Relaxed structures from a DFT study of interstitial H in amorphous InGaZnO4 (cooled at 270 K/ps)

They can include metastable forms and reference structures, such as a clean host or a free molecule. Learned potentials proposed many of the starting structures, and made any amorphous part.

A periodic cell (Ga24HIn24O96Zn24, charge +1), relaxed in r2SCAN:
169
Lattice="12.8664 0 0 0 12.8664 0 0 0 12.8664" pbc="T T T"
In 7.489 0.4 0.007
In 0.951 0.588 0.018
O 0.898 11.324 0.005
Zn 2.405 5.61 0.073
O 0.611 6.346 0.082
O 3.975 6.663 0.124
O 6.718 6.84 0.387
O 9.71 6.684 0.569
Zn 9.624 10.723 0.625
O 11.675 4.33 0.858
Ga 3.274 9.042 0.976
Zn 8.92 3.032 1.066
Zn 8.08 8.058 1.08
Zn 3.733 12.593 1.141
Zn 10.616 0.568 1.19
O 5.041 1.155 1.166
O 3.962 10.752 1.287
O 8.152 11.75 1.251
In 3.525 2.686 1.407
Ga 0.222 3.264 1.418
O 5.182 4.069 1.429
O 1.974 4.192 1.445
O 12.433 1.462 1.528
In 0.163 10.077 1.525
Ga 10.599 5.589 1.748
O 2.256 0.993 1.751
O 7.808 1.602 1.75
Zn 5.101 6.343 1.842
O 1.698 8.704 1.972
O 10.959 9.977 2.077
O 4.432 8.311 2.249
Zn 6.129 2.273 2.306
O 9.226 4.473 2.38
H 0.699 6.457 2.596
O 11.353 6.826 2.87
Zn 7.918 12.697 2.913
O 10.184 0.143 3.025
O 8.223 8.461 2.962
In 4.985 10.297 3.088
O 0.368 11.589 3.107
In 0.765 0.884 3.255
Ga 2.151 4.591 3.297
O 3.595 5.84 3.299
O 0.539 3.367 3.415
O 6.536 6.21 3.36
Zn 11.268 11.495 3.388
Ga 7.801 4.819 3.483
O 1.021 6.238 3.493
In 10.215 8.612 3.515
O 6.068 11.964 3.535
O 3.443 3.196 3.714
O 6.561 3.419 3.75
In 2.769 7.845 3.683
Zn 4.939 4.617 4.087
Ga 6.96 7.858 4.196
O 3.198 10.098 4.313
Zn 1.76 11.269 4.538
Ga 12.172 6.717 4.575
O 8.045 0.681 4.705
O 5.704 9.083 4.661
O 2.177 0.42 4.822
O 10.683 10.312 4.829
In 10.086 1.204 4.854
O 12.264 1.189 4.864
Zn 3.577 1.8 5.116
Ga 12.47 3.273 5.092
O 0.043 8.398 5.054
O 10.578 3.206 5.185
O 8.27 4.892 5.23
O 10.431 7.348 5.2
Zn 7.11 2.348 5.264
O 12.447 5.169 5.607
In 6.338 12.238 5.577
O 5.477 1.306 5.727
O 3.024 7.718 5.73
O 7.577 7.517 5.936
O 5.491 4.921 5.951
Ga 12.052 9.866 6.076
O 7.746 10.832 6.086
O 0.509 11.298 6.145
In 4.154 9.456 6.185
Zn 9.534 11.299 6.195
O 0.943 2.757 6.348
In 0.771 0.623 6.446
Ga 9.444 4.035 6.476
Ga 7.068 5.793 6.494
Zn 1.348 7.902 6.538
O 9.882 0.359 6.841
Ga 9.545 7.245 6.762
O 8.194 2.706 6.875
O 4.776 11.456 6.883
O 3.583 2.576 6.966
Ga 4.522 4.245 7.316
In 7.353 9.373 7.434
O 10.944 10.763 7.423
Ga 12.308 5.324 7.456
O 8.746 5.647 7.454
O 0.144 9.175 7.591
In 5.318 1.467 7.828
O 5.442 8.804 7.756
O 2.774 9.904 7.846
Ga 8.648 1.271 7.949
Ga 1.95 3.24 7.862
O 10.789 4.021 7.862
O 0.753 6.632 7.867
O 11.033 6.668 7.944
O 9.195 8.618 7.876
O 2.949 4.829 7.959
Ga 1.102 10.749 7.993
O 1.939 12.497 8.08
O 7.096 0.299 8.159
Zn 11.17 12.546 8.203
O 12.409 1.193 8.272
O 6.185 6.059 8.262
Ga 3.764 11.628 8.482
O 5.604 3.405 8.588
O 0.372 4.145 8.631
Ga 11.835 2.881 8.907
Ga 5.344 7.52 9.013
In 12.244 7.934 9.1
Zn 9.853 10.164 9.059
O 4.483 0.327 9.265
In 9.728 5.681 9.409
In 2.021 5.966 9.378
O 7.845 10.274 9.426
O 2.124 2.283 9.518
Ga 6.576 4.698 9.461
Zn 1.122 0.616 9.558
O 9.406 1.591 9.586
O 3.645 7.245 9.575
Zn 6.973 11.967 9.714
O 8.28 4.261 9.799
In 2.716 9.066 9.885
O 0.955 10.582 9.909
O 10.67 11.877 9.942
O 3.794 10.791 10.175
O 1.074 7.705 10.336
O 11.06 9.177 10.263
O 11.478 3.05 10.691
O 11.423 6.199 10.684
O 5.982 8.106 10.661
O 8.763 7.047 10.751
Zn 7.787 8.875 10.835
Zn 8.459 2.718 10.95
O 12.854 0.293 11.041
O 5.673 5.225 10.999
In 10.791 0.842 11.053
O 1.823 4.847 11.109
Ga 2.263 3.054 11.168
In 12.168 10.924 11.242
In 4.783 0.793 11.285
O 6.606 1.986 11.48
O 6.347 12.221 11.482
Zn 2.475 11.158 11.61
In 12.479 4.686 11.706
Ga 5.432 6.87 11.896
In 10.503 7.891 11.875
O 3.87 2.769 12.012
O 2.978 0.103 12.095
Ga 0.903 7.96 12.188
O 2.49 9.029 12.165
Zn 8.246 5.879 12.26
O 0.899 2.733 12.438
In 5.892 3.702 12.408
O 8.028 4.029 12.541
O 8.858 9.191 12.525
O 9.504 1.525 12.586
O 12.299 9.004 12.593
O 10.945 11.987 12.736

A periodic cell (Ga24HIn24O96Zn24, charge +1), relaxed in HSE06:
169
Lattice="12.8664 0 0 0 12.8664 0 0 0 12.8664" pbc="T T T"
In 7.491 0.407 0.004
In 0.951 0.594 0.017
O 0.891 11.333 0.009
Zn 2.402 5.6 0.059
O 0.623 6.354 0.057
O 4.004 6.591 0.109
O 6.731 6.848 0.378
O 9.729 6.677 0.56
Zn 9.626 10.716 0.624
O 11.695 4.342 0.858
Ga 3.233 9.106 0.999
Zn 8.902 3.038 1.058
Zn 8.1 8.046 1.087
Zn 3.72 12.609 1.134
Zn 10.615 0.552 1.19
O 5.021 1.166 1.173
O 8.171 11.774 1.238
O 3.961 10.776 1.325
In 3.517 2.683 1.391
Ga 0.228 3.26 1.417
O 5.188 4.032 1.414
O 1.978 4.184 1.445
O 12.436 1.463 1.524
In 0.146 10.091 1.516
O 2.238 1.007 1.747
O 7.796 1.604 1.736
Ga 10.605 5.586 1.749
Zn 5.091 6.362 1.837
O 1.678 8.744 1.999
O 10.966 9.965 2.093
O 4.392 8.321 2.233
Zn 6.13 2.309 2.284
O 9.223 4.48 2.376
H 0.694 6.461 2.615
O 11.35 6.816 2.883
Zn 7.909 12.699 2.91
O 10.2 0.147 3.038
O 8.243 8.45 2.973
In 4.972 10.293 3.107
O 0.366 11.597 3.101
In 0.755 0.881 3.249
Ga 2.158 4.589 3.289
O 3.596 5.843 3.294
O 0.541 3.371 3.414
O 6.545 6.211 3.353
Zn 11.27 11.486 3.399
Ga 7.806 4.82 3.493
O 1.03 6.241 3.501
In 10.225 8.606 3.527
O 6.08 11.932 3.552
O 3.445 3.203 3.716
In 2.775 7.841 3.676
O 6.569 3.425 3.759
Zn 4.942 4.622 4.091
Ga 6.969 7.852 4.196
O 3.206 10.109 4.331
Zn 1.757 11.274 4.535
Ga 12.162 6.71 4.585
O 5.695 9.061 4.644
O 8.053 0.677 4.703
O 2.163 0.427 4.817
O 10.681 10.303 4.838
In 10.087 1.207 4.855
O 12.267 1.189 4.861
Zn 3.567 1.807 5.122
Ga 12.476 3.267 5.091
O 0.016 8.388 5.084
O 10.585 3.194 5.191
O 8.279 4.897 5.235
O 10.42 7.338 5.199
Zn 7.106 2.33 5.263
O 12.441 5.165 5.611
In 6.327 12.229 5.576
O 3.012 7.737 5.714
O 5.478 1.286 5.751
O 7.576 7.512 5.934
O 5.49 4.932 5.958
Ga 12.046 9.871 6.093
O 7.728 10.851 6.133
In 4.159 9.446 6.187
O 0.506 11.296 6.153
Zn 9.526 11.296 6.19
O 0.949 2.742 6.347
In 0.765 0.618 6.438
Ga 9.448 4.031 6.477
Ga 7.072 5.793 6.493
Zn 1.339 7.904 6.54
O 9.87 0.359 6.834
Ga 9.54 7.242 6.76
O 8.202 2.703 6.87
O 4.775 11.44 6.886
O 3.592 2.585 6.968
Ga 4.526 4.245 7.318
O 10.934 10.766 7.425
Ga 12.304 5.326 7.456
O 8.751 5.648 7.454
In 7.355 9.374 7.452
O 0.138 9.185 7.611
O 5.456 8.787 7.745
In 5.322 1.47 7.841
O 2.773 9.895 7.849
Ga 8.648 1.276 7.95
Ga 1.951 3.241 7.857
O 10.79 4.024 7.86
O 0.751 6.631 7.874
O 9.189 8.617 7.864
O 2.957 4.821 7.975
O 11.034 6.67 7.951
Ga 1.11 10.745 8.001
O 1.93 12.491 8.075
O 7.097 0.326 8.201
Zn 11.147 12.554 8.206
O 12.401 1.193 8.261
O 6.192 6.055 8.263
Ga 3.759 11.63 8.475
O 5.622 3.407 8.572
O 0.37 4.141 8.608
Ga 11.839 2.885 8.9
Ga 5.343 7.511 9.006
In 12.251 7.928 9.102
Zn 9.865 10.153 9.061
O 4.468 0.335 9.261
In 9.73 5.691 9.405
In 2.025 5.971 9.372
O 7.854 10.265 9.436
Zn 1.103 0.627 9.546
O 2.11 2.288 9.511
Ga 6.591 4.694 9.452
O 9.422 1.59 9.581
O 3.639 7.253 9.553
Zn 6.991 11.959 9.729
O 8.293 4.271 9.8
In 2.727 9.066 9.886
O 0.965 10.601 9.927
O 10.68 11.883 9.954
O 3.79 10.788 10.161
O 1.084 7.72 10.327
O 11.074 9.168 10.263
O 11.504 3.05 10.685
O 11.421 6.194 10.685
O 5.98 8.086 10.654
O 8.778 7.043 10.751
Zn 7.784 8.862 10.845
Zn 8.455 2.715 10.943
O 12.851 0.303 11.049
O 5.697 5.214 10.991
In 10.798 0.848 11.051
O 1.802 4.841 11.086
Ga 2.255 3.054 11.159
In 12.164 10.93 11.244
In 4.779 0.788 11.28
O 6.596 1.984 11.482
O 6.345 12.238 11.489
Zn 2.438 11.179 11.563
In 12.477 4.691 11.705
Ga 5.447 6.853 11.893
In 10.507 7.887 11.868
O 3.863 2.768 11.995
O 2.978 0.102 12.089
Ga 0.901 7.97 12.176
O 2.493 9.022 12.177
Zn 8.254 5.874 12.264
O 0.909 2.732 12.441
In 5.88 3.696 12.392
O 8.013 4.024 12.533
O 8.871 9.179 12.527
O 9.506 1.513 12.575
O 12.299 9.007 12.587
O 10.953 11.973 12.739

A periodic cell (Ga24HIn24O96Zn24, charge +1), relaxed in r2SCAN:
169
Lattice="12.8664 0 0 0 12.8664 0 0 0 12.8664" pbc="T T T"
In 0.992 0.582 0.016
Zn 2.441 5.551 0.131
O 0.622 6.214 0.054
O 3.891 6.833 0.15
O 12.235 8.548 0.102
O 6.675 6.846 0.413
O 9.663 6.66 0.586
Zn 9.658 10.698 0.623
H 12.149 7.915 0.848
O 11.628 4.29 0.856
Ga 3.319 8.812 0.934
Zn 8.921 3.027 1.063
Zn 8.08 8.039 1.123
O 3.849 10.686 1.12
Zn 10.634 0.562 1.164
O 5.023 1.181 1.248
O 8.179 11.737 1.238
Zn 3.783 12.589 1.251
Ga 0.205 3.277 1.433
O 5.168 4.092 1.418
O 12.449 1.445 1.484
In 3.51 2.696 1.483
O 1.963 4.182 1.497
In 0.299 10.132 1.623
O 7.797 1.596 1.733
O 2.254 0.972 1.783
Ga 10.587 5.566 1.758
Zn 5.155 6.357 1.892
O 1.726 8.634 1.943
O 11.051 9.983 2.079
Zn 6.15 2.309 2.319
O 4.487 8.323 2.291
O 9.215 4.458 2.393
O 11.378 6.83 2.831
Zn 7.9 12.692 2.887
O 10.179 0.163 3
O 8.277 8.5 2.982
In 4.928 10.28 3.039
O 0.391 11.646 3.12
O 3.673 5.849 3.208
In 0.744 0.956 3.274
O 0.472 3.324 3.413
Ga 2.116 4.669 3.357
O 6.596 6.27 3.383
Zn 11.274 11.527 3.365
Ga 7.812 4.85 3.508
In 10.279 8.614 3.532
O 6.001 11.967 3.471
In 2.687 7.755 3.704
O 3.407 3.241 3.75
O 6.559 3.456 3.765
O 1.184 6.177 3.87
Zn 4.925 4.638 4.107
Ga 6.991 7.929 4.214
O 3.191 10.132 4.288
Ga 12.33 6.697 4.484
Zn 1.796 11.333 4.552
O 8.005 0.669 4.676
O 5.75 9.174 4.668
O 2.169 0.467 4.832
In 10.053 1.184 4.848
O 10.666 10.367 4.813
O 12.229 1.18 4.883
O 0.096 8.473 4.917
Zn 3.571 1.828 5.124
Ga 12.411 3.302 5.098
O 10.522 3.175 5.197
O 8.282 4.948 5.249
O 10.545 7.427 5.246
Zn 7.092 2.345 5.263
In 6.294 12.224 5.525
O 12.266 5.159 5.628
O 5.464 1.31 5.729
O 3.087 7.763 5.745
O 5.503 4.955 5.963
O 7.602 7.571 5.96
Ga 12.06 9.868 5.988
O 7.729 10.882 6.138
O 0.491 11.339 6.102
In 4.168 9.506 6.17
Zn 9.532 11.289 6.219
O 0.906 2.794 6.349
In 0.755 0.665 6.444
Ga 9.426 4.053 6.476
Ga 7.068 5.847 6.513
Zn 1.363 7.879 6.457
O 9.84 0.368 6.845
Ga 9.585 7.282 6.766
O 8.162 2.726 6.873
O 4.748 11.51 6.884
O 3.57 2.602 6.966
Ga 4.51 4.272 7.31
O 10.973 10.763 7.428
Ga 12.278 5.376 7.459
O 8.741 5.696 7.466
O 0.156 9.159 7.462
In 7.373 9.385 7.458
In 5.291 1.48 7.835
Ga 1.933 3.282 7.845
O 0.741 6.669 7.831
O 5.446 8.879 7.777
O 2.768 9.97 7.836
O 10.741 4.05 7.895
O 2.93 4.869 7.924
O 9.232 8.659 7.902
Ga 1.069 10.775 7.891
Ga 8.617 1.294 7.952
O 11.023 6.706 8.019
O 1.907 12.525 8.068
O 7.067 0.341 8.211
Zn 11.167 12.567 8.158
O 12.391 1.219 8.27
O 6.14 6.124 8.283
Ga 3.724 11.643 8.502
O 5.562 3.437 8.606
O 0.351 4.191 8.633
Ga 11.832 2.909 8.881
Ga 5.274 7.594 9.022
In 12.233 8.069 9.04
Zn 9.87 10.195 9.102
O 4.439 0.345 9.276
In 9.699 5.649 9.412
In 1.997 5.994 9.35
Zn 1.128 0.654 9.54
O 2.111 2.324 9.503
Ga 6.503 4.757 9.478
O 3.561 7.346 9.546
O 7.859 10.291 9.465
O 9.365 1.626 9.591
O 0.789 10.488 9.745
Zn 6.975 11.983 9.726
O 8.198 4.286 9.808
In 2.575 9.148 9.873
O 10.651 11.939 9.911
O 3.708 10.82 10.226
O 0.974 7.691 10.334
O 11.12 9.222 10.408
O 11.487 3.026 10.671
O 11.331 6.127 10.749
O 8.666 7.032 10.736
O 5.92 8.141 10.688
Zn 8.392 2.726 10.926
Zn 7.722 8.904 10.868
O 0.006 0.329 11.039
In 10.785 0.91 11.027
O 5.599 5.251 11.04
O 1.913 4.879 11.093
Ga 2.286 3.081 11.158
In 12.201 11.072 11.163
In 4.762 0.777 11.295
O 6.584 1.962 11.49
O 6.327 12.202 11.499
In 12.478 4.639 11.707
In 10.382 7.81 11.808
Ga 5.392 6.901 11.922
O 3.865 2.741 12.029
Zn 2.77 11.045 11.968
O 3 0.084 12.179
Ga 0.944 7.813 12.173
O 2.416 8.983 12.151
Zn 8.187 5.86 12.273
O 0.91 2.762 12.425
In 5.86 3.679 12.406
O 7.995 4.01 12.543
O 8.836 9.171 12.542
O 9.507 1.522 12.589
O 10.943 11.973 12.703
O 0.85 11.24 12.81
In 7.514 0.386 12.858

A periodic cell (Ga24HIn24O96Zn24, charge +1), relaxed in HSE06:
169
Lattice="12.8664 0 0 0 12.8664 0 0 0 12.8664" pbc="T T T"
In 0.942 0.617 0.022
O 0.658 6.251 0.025
Zn 2.443 5.517 0.109
O 3.966 6.638 0.109
O 12.263 8.559 0.09
O 6.708 6.862 0.378
O 9.695 6.653 0.558
Zn 9.627 10.695 0.635
O 11.658 4.331 0.844
H 12.192 7.918 0.824
Ga 3.232 9.093 1.023
Zn 8.89 3.039 1.055
Zn 8.101 8.025 1.114
Zn 10.602 0.544 1.177
O 4.985 1.175 1.215
O 8.173 11.763 1.234
Zn 3.704 12.618 1.173
O 3.927 10.782 1.32
Ga 0.197 3.281 1.437
O 5.174 4.023 1.41
O 12.418 1.46 1.493
In 3.495 2.693 1.48
O 1.95 4.168 1.498
In 0.212 10.184 1.62
O 7.783 1.595 1.724
O 2.206 1.001 1.758
Ga 10.598 5.579 1.758
Zn 5.096 6.411 1.851
O 1.669 8.765 2.008
O 11.015 9.982 2.111
Zn 6.134 2.326 2.275
O 4.382 8.339 2.263
O 9.216 4.476 2.38
O 11.393 6.843 2.825
Zn 7.883 12.696 2.903
O 10.176 0.156 3.027
O 8.291 8.479 2.98
In 4.945 10.298 3.117
O 0.364 11.662 3.141
O 3.666 5.842 3.206
In 0.725 0.958 3.274
Ga 2.112 4.675 3.345
O 6.588 6.261 3.343
O 0.466 3.32 3.415
Zn 11.253 11.516 3.424
Ga 7.803 4.843 3.493
O 6.067 11.94 3.548
In 10.277 8.601 3.555
O 3.394 3.238 3.743
In 2.698 7.743 3.691
O 6.56 3.448 3.752
O 1.179 6.197 3.84
Zn 4.93 4.633 4.081
Ga 7.001 7.895 4.197
O 3.216 10.169 4.354
Ga 12.326 6.689 4.489
Zn 1.78 11.33 4.564
O 8.021 0.69 4.697
O 5.737 9.107 4.656
O 2.145 0.471 4.826
In 10.052 1.201 4.854
O 12.224 1.169 4.891
O 10.679 10.328 4.857
Zn 3.556 1.83 5.126
Ga 12.425 3.288 5.102
O 0.04 8.441 5.06
O 10.538 3.177 5.199
O 8.271 4.921 5.234
O 10.497 7.339 5.198
Zn 7.084 2.351 5.262
O 12.313 5.147 5.624
In 6.317 12.242 5.574
O 3.053 7.779 5.731
O 5.463 1.304 5.758
O 5.494 4.957 5.948
O 7.604 7.547 5.941
Ga 12.059 9.877 6.086
In 4.174 9.48 6.177
O 7.724 10.882 6.17
O 0.501 11.318 6.161
Zn 9.528 11.292 6.215
In 0.747 0.64 6.443
O 0.91 2.759 6.352
Ga 9.432 4.048 6.47
Ga 7.076 5.825 6.487
Zn 1.353 7.908 6.509
Ga 9.582 7.263 6.742
O 9.829 0.372 6.842
O 8.17 2.73 6.874
O 4.767 11.477 6.896
O 3.575 2.601 6.966
Ga 4.514 4.263 7.293
Ga 12.291 5.366 7.445
O 8.757 5.68 7.444
In 7.382 9.369 7.455
O 10.951 10.78 7.451
O 0.142 9.198 7.616
Ga 1.938 3.269 7.836
O 5.468 8.835 7.76
Ga 8.609 1.299 7.949
In 5.291 1.483 7.85
O 10.755 4.048 7.884
O 2.94 4.852 7.926
O 0.746 6.664 7.867
O 9.236 8.643 7.867
O 2.771 9.934 7.854
O 11.033 6.696 7.988
Ga 1.102 10.773 7.985
O 1.918 12.519 8.076
O 7.065 0.344 8.217
Zn 11.129 12.588 8.178
O 12.384 1.216 8.269
O 6.185 6.089 8.259
Ga 3.749 11.648 8.481
O 5.587 3.431 8.57
O 0.36 4.182 8.6
Ga 11.847 2.918 8.874
Ga 5.329 7.542 8.998
In 12.247 7.964 9.106
Zn 9.886 10.166 9.093
O 4.43 0.357 9.278
In 2.023 5.976 9.348
Ga 6.55 4.723 9.448
In 9.721 5.651 9.386
Zn 1.101 0.658 9.537
O 2.09 2.317 9.494
O 3.62 7.278 9.532
O 7.875 10.268 9.457
O 9.355 1.618 9.589
Zn 6.996 11.965 9.729
O 8.245 4.283 9.798
In 2.712 9.088 9.86
O 0.948 10.636 9.918
O 10.634 11.952 9.931
O 3.776 10.798 10.175
O 1.068 7.743 10.337
O 11.162 9.223 10.401
O 11.492 3.062 10.659
O 11.396 6.181 10.691
O 8.721 7.022 10.72
O 5.945 8.1 10.662
Zn 8.375 2.723 10.931
Zn 7.73 8.886 10.869
O 12.833 0.358 11.05
In 10.771 0.944 11.023
O 5.662 5.221 11
Ga 2.261 3.064 11.149
O 1.853 4.852 11.06
In 12.145 11.092 11.173
In 4.75 0.763 11.301
O 6.562 1.962 11.493
O 6.332 12.222 11.492
Zn 2.424 11.158 11.581
In 12.49 4.671 11.701
In 10.402 7.819 11.803
Ga 5.415 6.861 11.898
O 3.844 2.735 12.006
O 2.935 0.077 12.113
Ga 1.008 7.857 12.181
O 2.471 9.026 12.192
Zn 8.2 5.856 12.262
O 0.894 2.769 12.424
In 5.831 3.678 12.385
O 7.97 4.008 12.533
O 8.856 9.161 12.53
O 9.499 1.515 12.583
O 10.927 11.954 12.727
O 0.79 11.277 12.821
In 7.495 0.393 12.862

A periodic cell (Ga24HIn24O96Zn24, charge +1), relaxed in r2SCAN:
169
Lattice="12.8664 0 0 0 12.8664 0 0 0 12.8664" pbc="T T T"
O 0.538 6.297 0.045
Zn 2.35 5.625 0.128
O 3.88 6.807 0.133
O 6.668 6.836 0.392
O 9.663 6.662 0.576
Zn 9.628 10.689 0.596
O 11.622 4.254 0.842
Ga 3.259 8.82 0.917
Zn 8.896 3.002 1.027
Zn 10.614 0.561 1.144
Zn 8.097 8.024 1.097
O 3.856 10.681 1.094
O 4.996 1.19 1.238
O 8.147 11.724 1.214
Zn 3.757 12.596 1.226
In 3.488 2.712 1.444
Ga 0.2 3.249 1.427
O 5.173 4.088 1.393
In 0.173 10.075 1.433
O 12.426 1.431 1.475
O 1.93 4.205 1.483
O 7.772 1.579 1.703
Ga 10.563 5.526 1.712
O 2.237 0.981 1.763
Zn 5.161 6.288 1.826
O 1.688 8.678 1.995
O 10.982 9.938 2.043
Zn 6.13 2.292 2.309
O 4.459 8.305 2.252
O 9.186 4.422 2.356
O 11.263 6.691 2.921
Zn 7.891 12.689 2.862
O 10.153 0.156 2.977
O 8.296 8.442 2.973
In 4.925 10.274 2.993
O 0.356 11.585 3.038
In 0.715 0.9 3.233
O 3.669 5.8 3.166
Zn 11.243 11.501 3.285
O 0.459 3.346 3.411
Ga 2.084 4.648 3.356
O 6.571 6.233 3.359
Ga 7.804 4.823 3.488
In 10.301 8.57 3.517
O 5.985 11.96 3.451
In 2.815 7.699 3.644
O 3.39 3.233 3.737
O 6.55 3.433 3.757
H 0.532 8.864 3.761
O 1.206 6.202 3.937
Zn 4.921 4.61 4.1
Ga 6.984 7.894 4.175
O 3.187 10.115 4.266
Ga 12.302 6.59 4.458
O 12.796 8.614 4.479
Zn 1.793 11.334 4.451
O 5.741 9.146 4.614
O 7.993 0.659 4.661
O 2.154 0.449 4.797
In 10.044 1.16 4.834
O 10.58 10.404 4.769
O 12.223 1.168 4.852
Zn 3.55 1.822 5.105
Ga 12.404 3.264 5.095
O 10.516 3.148 5.197
O 8.293 4.935 5.227
Zn 7.089 2.337 5.26
O 10.731 7.547 5.345
In 6.274 12.229 5.5
O 5.449 1.306 5.716
O 12.252 5.124 5.651
O 3.161 7.728 5.683
O 7.614 7.549 5.91
Ga 11.972 9.955 5.914
O 5.5 4.946 5.955
O 0.475 11.344 6.018
In 4.184 9.52 6.128
O 7.688 10.889 6.137
Zn 9.491 11.297 6.232
O 0.91 2.77 6.335
In 0.743 0.646 6.419
Ga 9.431 4.039 6.476
Ga 7.082 5.838 6.493
Zn 1.581 7.767 6.582
O 9.834 0.352 6.84
Ga 9.639 7.274 6.77
O 8.157 2.721 6.868
O 4.708 11.507 6.862
O 3.56 2.594 6.954
O 0.162 9.039 7.136
Ga 4.501 4.264 7.302
O 8.77 5.705 7.441
In 7.343 9.344 7.403
O 11.002 10.77 7.401
Ga 12.26 5.366 7.488
O 5.42 8.844 7.735
In 5.285 1.474 7.825
Ga 1.921 3.264 7.841
O 0.755 6.642 7.832
O 9.228 8.702 7.795
O 2.73 9.876 7.768
Ga 1.049 10.695 7.759
Ga 8.618 1.289 7.947
O 10.742 4.04 7.897
O 2.921 4.854 7.934
O 1.866 12.448 8.049
O 11.045 6.72 8.056
O 7.063 0.346 8.208
O 12.388 1.203 8.24
Zn 11.156 12.556 8.186
O 6.165 6.12 8.264
Ga 3.672 11.635 8.465
O 5.556 3.43 8.594
O 0.342 4.168 8.635
Ga 11.808 2.882 8.89
In 12.28 8.202 8.936
Ga 5.262 7.573 9.001
Zn 9.798 10.191 9.062
O 4.42 0.319 9.245
In 9.692 5.682 9.427
In 1.967 5.944 9.389
O 7.8 10.252 9.418
Zn 1.109 0.63 9.514
O 2.104 2.296 9.496
Ga 6.513 4.746 9.46
O 3.537 7.314 9.484
O 0.603 10.247 9.543
O 9.416 1.617 9.562
Zn 6.945 11.951 9.694
O 8.212 4.268 9.762
In 2.532 9.094 9.856
O 10.629 11.877 9.916
O 10.968 9.145 10.238
O 3.582 10.812 10.17
O 0.945 7.632 10.295
O 11.526 2.957 10.688
O 8.666 7.044 10.736
O 5.895 8.135 10.664
O 11.269 6.064 10.81
Zn 7.732 8.867 10.842
Zn 8.426 2.717 10.9
O 0.004 0.215 10.989
In 10.801 0.834 11.029
O 5.599 5.246 11.012
O 1.845 4.843 11.13
Ga 2.269 3.053 11.159
In 12.162 10.901 11.179
In 4.76 0.791 11.259
O 6.591 1.957 11.458
O 6.302 12.191 11.466
In 12.453 4.627 11.714
In 10.455 7.838 11.833
Ga 5.38 6.894 11.903
O 3.871 2.752 12.002
Zn 2.783 11.043 11.968
Ga 0.798 7.895 12.133
O 2.392 8.966 12.129
O 3.023 0.093 12.156
Zn 8.205 5.867 12.251
O 0.92 2.705 12.435
In 5.869 3.677 12.379
O 8.003 4.01 12.503
O 12.248 8.996 12.539
O 8.83 9.162 12.52
O 9.486 1.495 12.551
O 10.957 11.956 12.711
In 7.495 0.371 12.824
In 0.978 0.556 12.844
O 0.917 11.285 12.778
